Relaxed structures from a DFT study of interstitial F in ZrO2 (P21/c)

They can include metastable forms and reference structures, such as a clean host or a free molecule. Learned potentials proposed many of the starting structures, and made any amorphous part.

A periodic cell (FO96Zr48, net moment 1 μB), relaxed in HSE06:
145
Lattice="-4.2917 -10.4497 -5.2508 4.2917 -10.4497 5.2508 -11.1685 5.2249 5.2802" pbc="T T T"
Zr -3.37 -10.204 -3.726
O -4.916 -9.122 -2.767
O -4.54 -11.789 -2.485
O -4.489 -6.574 -2.504
O -2.613 -14.75 -1.851
O -2.564 -9.543 -1.874
O -7.769 -9.548 -1.836
O -2.617 -4.323 -1.837
Zr -6.077 -10.677 -1.514
Zr -6.053 -5.453 -1.521
Zr -3.832 -13.283 -1.092
Zr -3.796 -8.067 -1.108
Zr -8.969 -8.046 -1.097
O -12.279 -7.208 -0.992
O -2.108 -17.379 -0.792
O -7.261 -12.167 -0.774
O -7.241 -6.949 -0.791
O -2.098 -6.937 -0.792
O -2.146 -12.112 -0.737
O -0.234 -19.637 -0.129
O -5.383 -14.403 -0.113
O -0.233 -14.381 -0.142
O -10.528 -9.192 -0.094
O -5.361 -9.181 -0.132
O -0.215 -9.171 -0.097
O -5.367 -3.958 -0.119
O -0.23 -3.96 -0.128
O -10.493 -3.931 -0.107
O -4.934 -11.722 0.145
O -10.016 -6.532 0.126
O -4.913 -6.498 0.129
F -12.298 -5.528 0.686
O -3.048 -13.965 0.793
O -3.027 -8.754 0.777
O -8.188 -8.746 0.795
O -8.187 -3.518 0.809
O -3.04 -3.509 0.8
O -13.471 -3.354 0.883
Zr -11.636 -7.655 1.042
Zr -1.336 -18.057 1.097
Zr -6.493 -12.844 1.127
Zr -1.343 -12.85 1.125
Zr -6.49 -7.615 1.104
Zr -1.334 -7.609 1.11
Zr -11.658 -2.389 1.128
Zr -6.486 -2.397 1.108
Zr -1.329 -2.382 1.106
Zr -4.258 -15.457 1.549
Zr 0.915 -15.443 1.515
Zr -9.39 -10.228 1.54
Zr -4.241 -10.23 1.533
Zr 0.922 -10.219 1.55
Zr -9.413 -5.005 1.533
Zr -4.242 -5.003 1.533
Zr 0.907 -4.997 1.515
Zr -4.248 0.227 1.534
O -2.533 -16.573 1.841
O -7.694 -6.127 1.846
O -2.538 -6.129 1.847
O -7.675 -0.898 1.831
O -2.545 -0.897 1.834
O -2.534 -11.352 1.857
O -7.683 -11.343 1.854
O -13.132 -6.561 2.285
O -5.816 -14.332 2.526
O -0.652 -14.333 2.502
O -10.955 -9.084 2.501
O -5.804 -9.108 2.504
O -0.653 -9.1 2.518
O -10.984 -3.883 2.54
O -5.808 -3.888 2.513
O -0.656 -3.88 2.504
O -5.819 1.343 2.523
O -10.565 -6.535 2.748
O -5.358 -17.008 2.762
O -10.514 -11.779 2.773
O -5.354 -11.79 2.767
O -0.2 -11.794 2.76
O -5.359 -6.569 2.76
O -0.203 -6.562 2.755
O -10.521 -1.357 2.765
O -5.357 -1.348 2.763
O -3.467 -14.775 3.423
O -8.637 -9.551 3.438
O 1.68 -9.552 3.427
O -3.478 -9.547 3.43
O -8.647 -4.335 3.431
O -3.48 -4.33 3.432
O -8.689 0.784 3.436
O -8.67 -14.802 3.48
Zr -12.086 -10.658 3.745
Zr -6.918 -10.672 3.742
Zr -1.768 -10.671 3.744
Zr -6.926 -5.443 3.733
Zr -1.772 -5.45 3.739
Zr -6.927 -0.231 3.733
Zr -6.972 -15.914 3.802
Zr -12.029 -5.431 3.829
Zr -12.074 -0.217 3.75
Zr -9.818 2.355 4.127
Zr -9.842 -13.259 4.18
Zr -4.67 -13.29 4.162
Zr 0.488 -13.281 4.162
Zr -9.833 -8.053 4.155
Zr -4.675 -8.055 4.164
Zr 0.473 -8.055 4.164
Zr -9.821 -2.829 4.174
Zr -4.678 -2.834 4.167
O -8.11 -12.18 4.467
O -2.958 -12.163 4.474
O 2.208 -12.163 4.466
O -8.132 -6.931 4.473
O -2.967 -6.94 4.479
O -8.103 -1.742 4.47
O -6.244 -9.174 5.132
O -1.09 -9.177 5.146
O -6.243 -3.956 5.141
O -10.959 -11.691 5.39
O -5.795 -11.716 5.39
O -0.626 -11.719 5.383
O -10.947 -6.486 5.41
O -5.796 -6.489 5.387
O -0.638 -6.494 5.387
O -10.937 -1.272 5.404
O -5.788 -1.269 5.392
O -10.895 3.955 5.409
O 1.247 -8.728 6.048
O -9.044 1.682 6.008
O -9.075 -8.719 6.052
O -3.926 -8.716 6.079
O -9.059 -3.508 6.072
O -3.926 -3.49 6.074
Zr -7.355 -7.611 6.362
Zr -2.214 -7.598 6.387
Zr -7.35 -2.39 6.374
Zr -5.106 -10.244 6.78
Zr -5.108 -5 6.794
O -8.529 -11.302 7.095
O -8.546 -6.122 7.116
O -3.381 -6.066 7.085
O -8.551 -0.891 7.106
O -6.675 -9.104 7.76
O -6.676 -3.873 7.774
O -6.213 -6.57 8.015
Zr -7.767 -5.448 9.007
